Relaxed structures: P63/mmc Ti(0001) on P63/mmc BN(0001)

3 cells of Ti(0001) on 4 of BN(0001), with [01-10] along [11-20]; the film is strained by −1.4% and −1.4% in the plane and +0.9% along its normal. The learned potential PET-MAD placed the film on the substrate, for up to three pairs of terminations. DFT then relaxed up to 6 Å on each side of the interface, with the rest of the substrate held and the rest of the film rigid, and the same atoms of each slab alone.

The interface (B24N24Ti15), relaxed in r2SCAN+rVV10:
63
Lattice="5.0046 0 0 -2.5023 4.3341 0 0 0 40.96" pbc="T T F"
N 1.268 0.723 6.565
N 3.77 0.723 6.565
B 0.017 1.445 6.565
B 2.519 1.445 6.565
N 0.016 2.89 6.565
N 2.519 2.89 6.565
B -1.234 3.612 6.565
B 1.268 3.612 6.565
B 1.242 0.713 9.888
B 3.744 0.713 9.888
N -0.01 1.436 9.888
N 2.493 1.436 9.888
B -0.01 2.88 9.888
B 2.493 2.88 9.888
N -1.261 3.603 9.888
N 1.241 3.603 9.888
N 1.251 0.722 13.257
N 3.753 0.722 13.257
B 0 1.445 13.257
B 2.502 1.445 13.257
N 0 2.889 13.257
N 2.502 2.889 13.257
B -1.251 3.612 13.257
B 1.251 3.612 13.257
B 1.251 0.722 16.492
B 3.753 0.722 16.492
N 0 1.445 16.492
N 2.502 1.445 16.492
B 0 2.889 16.492
B 2.502 2.889 16.492
N -1.251 3.612 16.492
N 1.251 3.612 16.492
N 2.463 2.916 19.749
N 1.21 0.75 19.754
N 3.712 0.749 19.753
B -0.042 1.472 19.757
B 2.461 1.47 19.753
N -0.041 2.917 19.752
B -1.29 3.64 19.751
B 1.21 3.639 19.752
B 2.382 2.971 22.768
N 1.133 3.679 22.918
N -0.149 1.52 22.967
N 2.369 1.536 22.953
N -1.387 3.694 23.023
B 1.097 0.823 23.137
B 3.629 0.801 23.056
B -0.125 2.947 23.133
Ti 2.197 2.974 24.975
Ti 2.237 0.045 25.131
Ti -0.186 1.514 25.316
Ti 2.979 1.521 27.417
Ti 0.639 3.049 27.485
Ti -1.853 4.31 27.456
Ti 2.264 0.067 29.783
Ti -0.238 1.512 29.783
Ti 2.264 2.957 29.783
Ti 0.594 0.063 32.162
Ti 3.096 1.508 32.162
Ti 0.594 2.952 32.162
Ti 2.261 0.061 34.351
Ti -0.241 1.506 34.351
Ti 2.261 2.951 34.351

The strained slab of P63/mmc Ti(0001) alone (Ti15), relaxed in r2SCAN+rVV10:
15
Lattice="5.0046 0 0 -2.5023 4.3341 0 0 0 22.4" pbc="T T F"
Ti 2.046 0.272 6.642
Ti -0.457 1.717 6.642
Ti 2.046 3.161 6.641
Ti 0.378 0.274 8.814
Ti 2.88 1.719 8.815
Ti 0.378 3.164 8.815
Ti 2.049 0.274 11.199
Ti -0.453 1.719 11.199
Ti 2.049 3.163 11.199
Ti 0.379 0.27 13.578
Ti 2.882 1.714 13.578
Ti 0.379 3.159 13.578
Ti 2.046 0.268 15.767
Ti -0.456 1.713 15.767
Ti 2.046 3.157 15.767
